Relaxed structures from a DFT study of the basal 90° Shockley partial in AlN (P63mc)

They can include metastable forms and reference structures, such as a clean host or a free molecule. Learned potentials proposed many of the starting structures, and made any amorphous part.

A clean dipole's atoms and cell (144 Al and 144 N atoms), relaxed in r2SCAN:
288
Lattice="16.8444 -15.038 0 15.3603 15.038 -0.0001 0 0 6.2138" pbc="T T T"
N 15.657 -12.805 0.002
Al 17.467 -12.175 0
N 17.515 -10.282 0
Al 21.116 -9.703 0
N 10.428 -7.821 0.001
N 15.741 -7.772 0
N 21.131 -7.786 0
Al 12.189 -7.175 0
Al 17.528 -7.172 0
N 6.863 -5.421 0
N 12.168 -5.306 0
N 17.492 -5.281 0.001
Al 10.367 -4.73 0
Al 15.683 -4.671 0.001
Al 26.591 -4.697 0.018
N 5.117 -2.924 0.001
N 10.298 -2.871 0
N 15.596 -2.782 0.001
Al 6.905 -2.397 0.001
Al 12.013 -2.177 0
Al 17.368 -2.193 0.001
Al 28.548 -2.217 0.015
N 6.979 -0.554 0.001
N 2.023 -0.316 0
N 11.868 -0.287 0
N 22.538 -0.284 0.009
N 28.984 -0.299 0.021
Al 3.879 0.304 0
Al 9.964 0.253 0.001
Al 15.377 0.315 0
Al 20.707 0.303 0.01
N 4.15 2.222 0.001
N 9.754 2.184 0.001
N 15.217 2.214 0
N 20.553 2.192 0.01
Al 6.006 2.793 0
Al 11.558 2.784 0.001
Al 22.282 2.861 0.02
N 6.052 4.712 0
N 11.509 4.707 0.001
N 16.927 4.694 0
N 22.263 4.727 0.015
Al 9.689 5.255 0
Al 15.126 5.3 0
Al 20.464 5.297 0.004
N 9.697 7.21 0
N 15.109 7.203 -0.001
N 20.444 7.166 0.001
Al 11.508 7.798 0.001
Al 16.904 7.792 0
Al 22.224 7.76 0
N 11.532 9.731 0.003
N 16.932 9.688 0
Al 20.456 10.244 0
Al 15.164 10.298 0.001
Al 17.089 12.815 0
N 26.662 -2.759 0.053
N 18.307 -12.806 1.554
Al 14.852 -12.128 1.554
N 14.865 -10.264 1.554
N 20.194 -10.288 1.554
Al 18.418 -9.677 1.554
Al 13.087 -9.648 1.554
N 13.079 -7.781 1.554
N 18.426 -7.778 1.554
N 23.832 -7.805 1.554
Al 9.539 -7.233 1.554
Al 14.85 -7.159 1.554
Al 20.227 -7.19 1.554
N 9.532 -5.381 1.554
N 14.816 -5.278 1.554
N 20.199 -5.282 1.554
N 25.639 -5.283 1.554
Al 7.741 -4.836 1.554
Al 13.011 -4.672 1.554
Al 18.379 -4.69 1.554
Al 23.828 -4.685 1.554
N 7.714 -2.998 1.554
N 12.926 -2.789 1.554
N 18.3 -2.795 1.554
N 23.794 -2.758 1.554
Al 4.352 -2.234 1.554
Al 9.413 -2.246 1.554
Al 14.678 -2.173 1.554
Al 20.088 -2.211 1.554
Al 25.625 -2.196 1.554
N 9.309 -0.411 1.554
N 4.643 -0.338 1.554
N 14.53 -0.279 1.554
N 19.873 -0.315 1.554
N 25.313 -0.252 1.554
N 31.605 -0.314 1.554
Al 1.237 0.321 1.554
Al 6.606 0.259 1.554
Al 12.686 0.314 1.554
Al 18.051 0.297 1.554
Al 23.348 0.339 1.554
Al 28.484 0.488 1.554
N 6.893 2.163 1.554
N 12.508 2.224 1.554
N 17.892 2.191 1.554
N 23.212 2.222 1.554
N 28.403 2.299 1.554
Al 8.785 2.689 1.554
Al 3.292 2.843 1.554
Al 14.295 2.808 1.554
Al 19.648 2.799 1.554
Al 24.947 2.888 1.554
N 8.768 4.661 1.554
N 14.232 4.714 1.554
N 19.597 4.684 1.554
N 24.932 4.746 1.554
Al 6.984 5.291 1.554
Al 12.417 5.29 1.554
Al 17.802 5.292 1.554
Al 23.138 5.335 1.554
N 12.412 7.213 1.554
N 17.78 7.179 1.554
N 23.125 7.191 1.554
Al 8.798 7.812 1.554
Al 14.218 7.795 1.554
Al 19.564 7.773 1.554
N 19.58 9.645 1.554
N 14.25 9.705 1.554
Al 12.472 10.304 1.554
Al 17.828 10.296 1.554
N 12.581 12.218 1.554
N 17.903 12.19 1.554
Al 14.427 12.807 1.554
N 15.657 -12.805 3.106
Al 17.467 -12.175 3.108
N 12.223 -10.269 3.111
N 17.515 -10.282 3.108
Al 15.747 -9.653 3.111
Al 21.116 -9.703 3.108
N 10.428 -7.821 3.107
N 15.741 -7.772 3.108
N 21.131 -7.786 3.108
Al 12.189 -7.175 3.108
Al 17.528 -7.172 3.108
Al 22.938 -7.198 3.112
N 6.863 -5.421 3.108
N 12.168 -5.306 3.108
N 17.492 -5.281 3.107
N 22.925 -5.26 3.12
Al 10.367 -4.73 3.108
Al 15.683 -4.671 3.107
Al 21.098 -4.695 3.111
Al 26.591 -4.697 3.09
N 5.117 -2.924 3.107
N 10.298 -2.871 3.108
N 15.596 -2.782 3.107
N 21.041 -2.788 3.115
N 26.662 -2.759 3.055
Al 6.905 -2.397 3.107
Al 12.013 -2.177 3.107
Al 17.368 -2.193 3.107
Al 22.843 -2.182 3.118
Al 28.548 -2.217 3.093
N 6.979 -0.554 3.107
N 2.023 -0.316 3.108
N 11.868 -0.287 3.107
N 17.204 -0.298 3.109
N 22.538 -0.284 3.099
N 28.984 -0.299 3.087
Al 3.879 0.304 3.108
Al 9.964 0.253 3.107
Al 15.377 0.315 3.108
Al 20.707 0.303 3.098
Al 30.845 0.332 3.112
N 4.15 2.222 3.108
N 9.754 2.184 3.107
N 15.217 2.214 3.108
N 20.553 2.192 3.098
N 25.809 2.289 3.117
Al 6.006 2.793 3.108
Al 11.558 2.784 3.107
Al 16.992 2.799 3.109
Al 22.282 2.861 3.088
Al 27.561 2.912 3.127
N 6.052 4.712 3.108
N 11.509 4.707 3.107
N 16.927 4.694 3.108
N 22.263 4.727 3.093
Al 9.689 5.255 3.108
Al 15.126 5.3 3.108
Al 20.464 5.297 3.104
Al 25.794 5.36 3.11
N 9.697 7.21 3.108
N 15.109 7.203 3.108
N 20.444 7.166 3.107
Al 11.508 7.798 3.107
Al 16.904 7.792 3.108
Al 22.224 7.76 3.108
N 11.532 9.731 3.105
N 16.932 9.688 3.108
Al 20.456 10.244 3.107
Al 15.164 10.298 3.107
N 15.261 12.203 3.109
Al 17.089 12.815 3.108
Al 25.582 0.454 3.308
N 18.306 -12.809 4.661
Al 14.825 -12.159 4.661
N 14.862 -10.279 4.661
N 20.194 -10.289 4.661
Al 18.418 -9.677 4.661
Al 13.092 -9.644 4.661
N 13.081 -7.779 4.661
N 18.424 -7.78 4.661
N 23.841 -7.807 4.661
Al 9.534 -7.24 4.661
Al 14.851 -7.155 4.661
Al 20.224 -7.191 4.661
N 9.53 -5.385 4.661
N 14.817 -5.276 4.661
N 20.191 -5.285 4.661
N 25.664 -5.257 4.661
Al 7.741 -4.835 4.661
Al 13.012 -4.671 4.661
Al 18.377 -4.689 4.661
Al 23.863 -4.649 4.661
N 7.714 -2.997 4.661
N 12.927 -2.789 4.661
N 18.297 -2.792 4.661
N 23.907 -2.668 4.661
Al 4.353 -2.234 4.661
Al 9.413 -2.244 4.661
Al 14.679 -2.173 4.661
Al 20.081 -2.204 4.661
Al 25.853 -2.203 4.661
N 9.309 -0.409 4.661
N 26.557 -0.383 4.661
N 4.644 -0.338 4.661
N 14.529 -0.28 4.661
N 19.886 -0.304 4.661
N 31.597 -0.321 4.661
Al 1.236 0.319 4.661
Al 6.608 0.259 4.661
Al 12.685 0.314 4.661
Al 18.057 0.3 4.661
Al 28.25 0.346 4.661
Al 23.271 0.462 4.661
N 6.893 2.162 4.661
N 12.507 2.224 4.661
N 17.903 2.194 4.661
N 28.404 2.234 4.661
N 23.114 2.338 4.661
Al 8.786 2.687 4.661
Al 3.292 2.842 4.661
Al 14.293 2.808 4.661
Al 19.665 2.797 4.661
Al 24.894 2.893 4.661
N 8.769 4.658 4.661
N 14.231 4.714 4.661
N 19.607 4.683 4.661
N 24.925 4.753 4.661
Al 6.988 5.29 4.661
Al 12.417 5.291 4.661
Al 17.808 5.29 4.661
Al 23.124 5.313 4.661
N 12.411 7.214 4.661
N 17.782 7.178 4.661
N 23.118 7.177 4.661
Al 8.805 7.823 4.661
Al 14.215 7.798 4.661
Al 19.565 7.772 4.661
N 19.58 9.645 4.661
N 14.243 9.711 4.661
Al 12.462 10.309 4.661
Al 17.829 10.296 4.661
N 12.553 12.232 4.661
N 17.904 12.19 4.661
Al 14.418 12.803 4.661
Al 25.582 0.454 6.014
N 12.223 -10.269 6.211
Al 15.747 -9.653 6.211
Al 22.938 -7.198 6.209
N 22.925 -5.26 6.202
Al 21.098 -4.695 6.21
N 21.041 -2.788 6.206
Al 22.843 -2.182 6.204
N 17.204 -0.298 6.213
Al 30.845 0.332 6.21
N 25.809 2.289 6.205
Al 16.992 2.799 6.213
Al 27.561 2.912 6.195
Al 25.794 5.36 6.212
N 15.261 12.203 6.213

A clean dipole's atoms and cell (144 Al and 144 N atoms), relaxed in r2SCAN:
288
Lattice="16.8435 -15.0379 -0.0001 15.3607 15.0379 0 0 0 6.2138" pbc="T T T"
Al 16.963 -14.716 -0.001
N 17.188 -12.805 0
Al 19.018 -12.194 -0.001
Al 13.733 -12.127 0
N 13.747 -10.263 0
N 19.076 -10.287 0
Al 17.3 -9.676 0
Al 11.969 -9.647 0
N 11.96 -7.78 0
N 17.307 -7.777 0
N 22.713 -7.804 0
Al 8.421 -7.232 0
Al 13.732 -7.158 0
Al 19.108 -7.189 0
Al 24.524 -7.225 0
N 8.414 -5.38 0
N 13.698 -5.277 0
N 19.08 -5.281 0
N 24.521 -5.282 0
Al 6.623 -4.835 0
Al 11.893 -4.671 0
Al 17.261 -4.689 0
Al 22.709 -4.684 0
N 6.596 -2.997 0
N 11.808 -2.788 0
N 17.182 -2.794 0
N 22.675 -2.757 0
N 28.307 -2.819 0
Al 3.234 -2.233 0
Al 8.295 -2.245 0
Al 13.56 -2.172 0
Al 18.969 -2.21 0
Al 24.507 -2.194 0
N 8.191 -0.41 0
N 3.525 -0.337 -0.001
N 13.411 -0.278 0
N 18.754 -0.314 0
N 24.195 -0.251 0
N 30.486 -0.313 0
Al 11.568 0.315 0
Al 16.933 0.298 0
Al 22.229 0.34 0
Al 27.365 0.489 0
N 5.775 2.164 0
N 11.39 2.225 0
N 16.774 2.192 0
N 22.094 2.223 0
N 27.285 2.3 0
Al 7.667 2.69 0
Al 13.177 2.809 0
Al 18.53 2.8 0
Al 23.829 2.888 0
N 7.65 4.662 0
N 13.114 4.715 0
N 18.479 4.685 0
N 23.814 4.747 0
Al 5.867 5.292 0
Al 11.299 5.291 0
Al 16.684 5.293 0
Al 22.019 5.336 0
N 11.294 7.214 0
N 16.662 7.18 0
N 22.007 7.192 0
Al 13.1 7.796 0
Al 18.446 7.774 0
N 18.462 9.646 0
N 13.132 9.706 0
Al 11.354 10.305 0
Al 16.71 10.297 0
N 16.785 12.191 0
Al 13.31 12.809 0
Al 25.472 -4.696 1.535
N 25.543 -2.758 1.501
Al 27.429 -2.216 1.538
N 21.42 -0.283 1.545
N 27.866 -0.298 1.532
Al 19.589 0.304 1.544
N 19.434 2.194 1.543
Al 21.164 2.862 1.534
N 21.145 4.728 1.538
Al 19.346 5.298 1.55
N 14.538 -12.804 1.551
Al 16.349 -12.174 1.554
N 16.397 -10.281 1.553
Al 14.628 -9.652 1.557
Al 19.997 -9.702 1.553
N 9.309 -7.82 1.553
N 14.623 -7.77 1.554
N 20.012 -7.785 1.554
Al 11.071 -7.174 1.553
Al 16.41 -7.171 1.553
Al 21.82 -7.197 1.558
N 11.05 -5.305 1.553
N 16.373 -5.28 1.553
N 21.807 -5.259 1.566
Al 9.248 -4.729 1.554
Al 14.565 -4.67 1.553
Al 19.979 -4.694 1.557
N 3.999 -2.923 1.553
N 9.179 -2.87 1.554
N 14.478 -2.781 1.553
N 19.923 -2.787 1.561
Al 5.787 -2.396 1.553
Al 10.894 -2.176 1.554
Al 16.25 -2.192 1.553
Al 21.724 -2.181 1.563
N 5.861 -0.553 1.552
N 0.905 -0.315 1.553
N 10.75 -0.285 1.553
N 16.086 -0.297 1.555
Al 2.761 0.305 1.553
Al 8.846 0.254 1.553
Al 14.259 0.316 1.554
Al 29.727 0.333 1.557
N 3.032 2.223 1.553
N 8.636 2.185 1.553
N 14.099 2.216 1.554
N 24.691 2.29 1.563
Al 4.888 2.794 1.553
Al 10.44 2.785 1.553
Al 15.874 2.8 1.555
Al 26.443 2.912 1.573
N 4.934 4.713 1.554
N 10.391 4.708 1.553
N 15.809 4.695 1.554
N 26.465 4.77 1.556
Al 8.571 5.256 1.554
Al 14.008 5.301 1.554
Al 24.676 5.361 1.555
N 8.579 7.211 1.554
N 13.991 7.204 1.554
N 19.326 7.167 1.552
Al 10.39 7.799 1.553
Al 15.786 7.793 1.554
Al 21.106 7.761 1.554
N 21.106 9.618 1.554
N 10.415 9.732 1.551
N 15.814 9.689 1.554
Al 19.338 10.245 1.553
Al 14.046 10.299 1.553
N 14.144 12.204 1.555
Al 15.971 12.816 1.554
Al 24.464 0.455 1.754
Al 16.962 -14.718 3.106
N 17.187 -12.808 3.106
Al 13.706 -12.158 3.106
Al 19.018 -12.195 3.106
N 13.743 -10.278 3.106
N 19.075 -10.288 3.106
Al 17.3 -9.676 3.106
Al 11.973 -9.643 3.107
N 11.962 -7.778 3.107
N 17.306 -7.779 3.107
N 22.723 -7.806 3.107
Al 8.415 -7.239 3.107
Al 13.733 -7.154 3.107
Al 19.105 -7.19 3.107
Al 24.53 -7.214 3.107
N 8.412 -5.384 3.107
N 13.699 -5.275 3.107
N 19.073 -5.284 3.107
N 24.545 -5.256 3.107
Al 6.623 -4.834 3.107
Al 11.893 -4.67 3.107
Al 17.259 -4.687 3.107
Al 22.745 -4.648 3.107
N 6.596 -2.996 3.107
N 11.808 -2.788 3.107
N 17.178 -2.791 3.107
N 28.279 -2.805 3.106
N 22.789 -2.667 3.107
Al 3.235 -2.233 3.107
Al 8.295 -2.243 3.107
Al 13.56 -2.172 3.107
Al 18.963 -2.203 3.107
Al 24.734 -2.202 3.107
N 8.19 -0.408 3.107
N 25.438 -0.382 3.106
N 3.526 -0.337 3.106
N 13.41 -0.279 3.107
N 18.768 -0.304 3.107
N 30.478 -0.32 3.106
Al 5.49 0.26 3.106
Al 11.567 0.315 3.107
Al 16.939 0.301 3.107
Al 27.132 0.347 3.106
Al 22.153 0.464 3.107
N 5.775 2.163 3.107
N 11.389 2.225 3.107
N 16.784 2.195 3.107
N 27.286 2.235 3.106
N 21.995 2.339 3.107
Al 7.668 2.688 3.107
Al 13.175 2.809 3.107
Al 18.547 2.798 3.107
Al 23.775 2.895 3.107
N 7.651 4.659 3.107
N 13.113 4.715 3.107
N 18.489 4.684 3.107
N 23.807 4.754 3.107
Al 5.87 5.291 3.107
Al 11.299 5.292 3.107
Al 16.69 5.291 3.107
Al 22.006 5.314 3.107
N 11.293 7.215 3.107
N 16.664 7.179 3.107
N 22 7.178 3.107
Al 13.098 7.799 3.107
Al 18.447 7.773 3.107
N 18.462 9.646 3.107
N 13.125 9.712 3.107
Al 11.344 10.31 3.107
Al 16.711 10.297 3.107
N 16.787 12.191 3.107
Al 13.301 12.804 3.107
Al 24.463 0.455 4.459
N 21.807 -5.259 4.648
Al 21.724 -2.181 4.65
Al 26.443 2.912 4.64
N 14.538 -12.804 4.662
Al 16.349 -12.174 4.659
N 16.397 -10.281 4.66
Al 14.628 -9.652 4.656
Al 19.997 -9.702 4.66
N 9.309 -7.82 4.66
N 14.623 -7.77 4.659
N 20.012 -7.785 4.659
Al 11.071 -7.174 4.66
Al 16.41 -7.171 4.66
Al 21.82 -7.197 4.655
N 11.05 -5.305 4.66
N 16.373 -5.28 4.66
Al 9.248 -4.729 4.659
Al 14.565 -4.67 4.661
Al 19.979 -4.694 4.656
Al 25.472 -4.696 4.678
N 3.999 -2.923 4.66
N 9.179 -2.87 4.66
N 14.478 -2.781 4.661
N 19.923 -2.787 4.652
N 25.543 -2.758 4.712
Al 5.787 -2.396 4.66
Al 10.894 -2.176 4.66
Al 16.25 -2.192 4.661
Al 27.429 -2.216 4.675
N 5.861 -0.553 4.66
N 0.905 -0.315 4.66
N 10.75 -0.285 4.661
N 16.086 -0.297 4.659
N 21.42 -0.283 4.668
N 27.866 -0.298 4.681
Al 2.761 0.305 4.66
Al 8.846 0.254 4.661
Al 14.259 0.316 4.66
Al 19.589 0.304 4.669
Al 29.727 0.333 4.656
N 3.032 2.223 4.66
N 8.636 2.185 4.661
N 14.099 2.216 4.659
N 19.434 2.194 4.67
N 24.691 2.29 4.65
Al 4.888 2.794 4.66
Al 10.44 2.785 4.661
Al 15.874 2.8 4.659
Al 21.164 2.862 4.68
N 4.934 4.713 4.66
N 10.391 4.708 4.66
N 15.809 4.695 4.659
N 21.145 4.728 4.675
N 26.465 4.77 4.657
Al 8.571 5.256 4.66
Al 14.008 5.301 4.659
Al 19.346 5.298 4.663
Al 24.676 5.361 4.658
N 8.579 7.211 4.66
N 13.991 7.204 4.659
N 19.326 7.167 4.661
Al 10.39 7.799 4.66
Al 15.786 7.793 4.659
Al 21.106 7.761 4.659
N 21.106 9.618 4.659
N 10.415 9.732 4.662
N 15.814 9.689 4.659
Al 19.338 10.245 4.66
Al 14.046 10.299 4.66
N 14.144 12.204 4.659
Al 15.971 12.816 4.659
Al 5.489 0.26 6.213

The stacking fault alone (6 Al and 6 N atoms), relaxed in r2SCAN:
12
Lattice="2.6907 0 1.5535 -1.7938 15.0014 0 0 0 3.1069" pbc="T T T"
Al -0.897 7.802 1.554
N -0.897 9.695 1.553
Al -0.897 12.787 1.553
N -0.897 14.693 1.554
Al 0 0.302 3.107
N 0 2.208 3.107
Al 1.794 2.817 3.107
N 1.794 4.711 3.107
Al 0 5.309 3.107
N 0 7.203 3.107
Al 0 10.294 3.107
N 0 12.188 3.107

A clean dipole's atoms and cell (144 Al and 144 N atoms, net moment 2 μB), relaxed in r2SCAN:
288
Lattice="16.8629 -15.0374 -0.0002 15.3496 15.0374 -0.0001 0 0 6.2138" pbc="T T T"
N 14.569 -12.809 1.521
Al 16.365 -12.181 1.522
N 16.421 -10.286 1.525
Al 14.653 -9.662 1.522
Al 20.002 -9.692 1.527
N 9.323 -7.831 1.525
N 14.648 -7.782 1.523
N 20.022 -7.778 1.526
Al 11.101 -7.213 1.528
Al 16.427 -7.178 1.526
Al 21.827 -7.194 1.518
N 11.09 -5.351 1.527
N 16.395 -5.288 1.527
N 21.812 -5.263 1.508
Al 9.295 -4.796 1.527
Al 14.587 -4.686 1.528
Al 19.985 -4.702 1.522
Al 25.485 -4.665 1.537
N 9.254 -2.952 1.527
N 4.079 -2.854 1.527
N 14.504 -2.798 1.528
N 19.921 -2.793 1.519
Al 5.87 -2.239 1.527
Al 10.961 -2.224 1.527
Al 16.263 -2.199 1.527
Al 21.721 -2.212 1.526
Al 27.455 -2.199 1.544
N 10.893 -0.393 1.527
N 0.896 -0.313 1.529
N 6.112 -0.346 1.527
N 16.101 -0.302 1.527
N 21.412 -0.301 1.521
N 27.878 -0.303 1.513
Al 2.727 0.319 1.528
Al 7.968 0.264 1.527
Al 14.264 0.3 1.527
Al 19.564 0.297 1.534
Al 29.704 0.328 1.518
N 8.452 2.143 1.527
N 3.014 2.235 1.528
N 14.092 2.205 1.527
N 19.455 2.187 1.526
N 24.701 2.284 1.548
Al 10.347 2.671 1.527
Al 4.862 2.821 1.528
Al 15.867 2.798 1.527
Al 21.195 2.841 1.543
Al 26.478 2.917 1.537
N 10.346 4.646 1.527
N 4.922 4.741 1.527
N 15.809 4.694 1.527
N 21.157 4.702 1.527
N 26.47 4.772 1.524
Al 8.554 5.265 1.526
Al 13.999 5.288 1.527
Al 19.357 5.301 1.526
Al 24.686 5.35 1.524
N 8.571 7.217 1.526
N 13.993 7.194 1.526
N 19.338 7.173 1.527
Al 10.382 7.806 1.527
Al 15.788 7.794 1.527
Al 21.115 7.78 1.525
N 21.125 9.639 1.526
N 10.404 9.74 1.529
N 15.821 9.69 1.527
Al 14.047 10.297 1.527
Al 19.372 10.299 1.527
N 14.146 12.199 1.526
Al 15.974 12.819 1.526
N 25.534 -2.707 1.565
Al 24.911 0.439 1.743
Al 16.955 -14.717 3.081
N 17.2 -12.807 3.08
Al 19.017 -12.186 3.08
Al 13.779 -12.131 3.08
N 13.789 -10.259 3.08
N 19.088 -10.28 3.08
Al 12.005 -9.672 3.08
Al 17.31 -9.679 3.08
N 11.988 -7.807 3.08
N 17.323 -7.78 3.08
N 22.727 -7.78 3.08
Al 8.43 -7.251 3.081
Al 13.759 -7.182 3.08
Al 19.117 -7.189 3.08
Al 24.541 -7.205 3.08
N 8.427 -5.397 3.081
N 13.732 -5.304 3.081
N 19.092 -5.282 3.08
N 24.539 -5.257 3.08
Al 6.647 -4.795 3.077
Al 11.931 -4.713 3.083
Al 17.273 -4.697 3.08
Al 22.709 -4.712 3.08
N 6.65 -2.942 3.074
N 11.858 -2.842 3.088
N 17.193 -2.8 3.08
N 22.643 -2.814 3.08
N 28.321 -2.821 3.08
Al 8.408 -2.363 3.083
Al 3.265 -2.216 3.083
Al 13.59 -2.189 3.081
Al 18.972 -2.226 3.08
Al 24.458 -2.217 3.081
N 8.444 -0.514 3.09
N 23.894 -0.353 3.081
N 3.516 -0.316 3.076
N 13.448 -0.296 3.087
N 18.764 -0.322 3.08
N 30.477 -0.315 3.081
Al 5.385 0.281 3.101
Al 11.584 0.274 3.063
Al 16.933 0.297 3.08
Al 22.192 0.338 3.08
Al 27.198 0.471 3.08
N 5.727 2.205 3.091
N 11.354 2.193 3.077
N 16.786 2.193 3.081
N 22.089 2.219 3.08
N 27.367 2.349 3.08
Al 7.599 2.747 3.106
Al 13.148 2.789 3.075
Al 18.544 2.803 3.081
Al 23.823 2.903 3.08
N 7.63 4.69 3.089
N 13.096 4.699 3.078
N 18.493 4.685 3.081
N 23.809 4.754 3.08
Al 5.845 5.318 3.082
Al 11.275 5.264 3.069
Al 16.69 5.297 3.081
Al 22.019 5.328 3.08
N 11.283 7.199 3.076
N 16.675 7.186 3.08
N 22 7.184 3.08
Al 13.094 7.785 3.079
Al 18.46 7.795 3.079
N 13.129 9.697 3.08
N 18.486 9.675 3.077
Al 11.352 10.309 3.081
Al 16.722 10.303 3.08
N 16.805 12.196 3.079
Al 13.307 12.814 3.081
Al 24.911 0.439 4.418
N 14.569 -12.809 4.639
Al 16.365 -12.181 4.639
N 16.421 -10.285 4.636
Al 14.653 -9.662 4.639
Al 19.998 -9.689 4.634
N 9.322 -7.832 4.635
N 14.648 -7.783 4.637
N 20.021 -7.776 4.635
Al 11.1 -7.216 4.633
Al 16.428 -7.179 4.634
Al 21.827 -7.193 4.642
N 11.088 -5.357 4.634
N 16.396 -5.289 4.633
Al 9.296 -4.796 4.634
Al 14.589 -4.686 4.633
Al 19.985 -4.702 4.638
Al 25.486 -4.668 4.623
N 4.062 -2.878 4.634
N 9.26 -2.948 4.634
N 14.507 -2.799 4.633
N 19.92 -2.793 4.641
N 25.535 -2.709 4.595
Al 5.859 -2.276 4.634
Al 10.963 -2.218 4.634
Al 16.265 -2.198 4.633
Al 21.72 -2.212 4.635
Al 27.455 -2.199 4.617
N 6.017 -0.446 4.634
N 0.899 -0.315 4.632
N 10.816 -0.324 4.634
N 16.105 -0.301 4.634
N 21.412 -0.301 4.639
N 27.878 -0.303 4.647
Al 2.732 0.315 4.633
Al 8.974 0.27 4.634
Al 14.272 0.309 4.634
Al 19.564 0.297 4.626
Al 29.704 0.328 4.642
N 3.008 2.232 4.633
N 8.608 2.175 4.633
N 14.087 2.213 4.634
N 19.455 2.187 4.635
N 24.701 2.284 4.612
Al 4.847 2.825 4.633
Al 10.426 2.781 4.634
Al 15.865 2.801 4.634
Al 21.194 2.841 4.617
Al 26.478 2.917 4.624
N 4.916 4.744 4.634
N 10.372 4.699 4.634
N 15.807 4.697 4.634
N 21.157 4.702 4.634
N 26.471 4.773 4.636
Al 8.563 5.282 4.634
Al 13.994 5.287 4.634
Al 19.357 5.303 4.635
Al 24.685 5.349 4.637
N 8.573 7.226 4.634
N 13.99 7.193 4.634
N 19.338 7.177 4.634
Al 10.387 7.799 4.634
Al 15.787 7.793 4.634
Al 21.116 7.783 4.635
N 21.127 9.643 4.635
N 10.406 9.736 4.632
N 15.822 9.69 4.634
Al 14.047 10.296 4.634
Al 19.366 10.288 4.634
N 14.147 12.199 4.635
Al 15.975 12.817 4.634
N 21.812 -5.263 4.653
Al 16.963 -14.719 6.187
N 17.209 -12.81 6.188
Al 13.728 -12.171 6.187
Al 19.022 -12.187 6.188
N 13.765 -10.289 6.187
N 19.09 -10.281 6.187
Al 11.998 -9.662 6.187
Al 17.314 -9.678 6.188
N 11.989 -7.801 6.188
N 17.323 -7.781 6.187
N 22.737 -7.792 6.187
Al 8.43 -7.248 6.187
Al 13.758 -7.174 6.187
Al 19.115 -7.189 6.188
Al 24.544 -7.199 6.188
N 8.427 -5.395 6.187
N 13.732 -5.299 6.187
N 19.084 -5.285 6.187
N 24.555 -5.24 6.188
Al 6.647 -4.792 6.191
Al 11.93 -4.713 6.185
Al 17.27 -4.695 6.187
Al 22.752 -4.649 6.187
N 6.65 -2.94 6.194
N 11.857 -2.841 6.18
N 17.189 -2.797 6.187
N 28.293 -2.814 6.187
N 22.771 -2.659 6.187
Al 8.408 -2.362 6.185
Al 3.266 -2.215 6.185
Al 13.59 -2.19 6.186
Al 18.964 -2.216 6.187
Al 24.684 -2.138 6.187
N 8.444 -0.513 6.177
N 3.514 -0.315 6.191
N 13.448 -0.296 6.18
N 18.764 -0.311 6.188
N 30.495 -0.32 6.187
N 25.104 -0.232 6.187
Al 5.385 0.281 6.167
Al 11.584 0.274 6.204
Al 16.934 0.299 6.188
Al 21.985 0.419 6.187
Al 27.097 0.364 6.187
N 5.726 2.205 6.177
N 11.354 2.193 6.19
N 16.785 2.195 6.187
N 22.098 2.232 6.187
N 27.277 2.243 6.187
Al 7.599 2.745 6.162
Al 13.148 2.789 6.193
Al 18.545 2.802 6.187
Al 23.863 2.857 6.187
N 7.632 4.686 6.178
N 13.096 4.699 6.19
N 18.493 4.685 6.187
N 23.817 4.723 6.187
Al 5.848 5.313 6.186
Al 11.275 5.265 6.199
Al 16.689 5.296 6.187
Al 22.026 5.316 6.187
N 11.283 7.199 6.192
N 16.675 7.186 6.187
N 22.004 7.176 6.187
Al 13.092 7.788 6.188
Al 18.459 7.795 6.189
N 13.124 9.701 6.187
N 18.486 9.675 6.19
Al 11.344 10.313 6.187
Al 16.722 10.303 6.188
N 16.806 12.197 6.188
Al 13.298 12.814 6.187
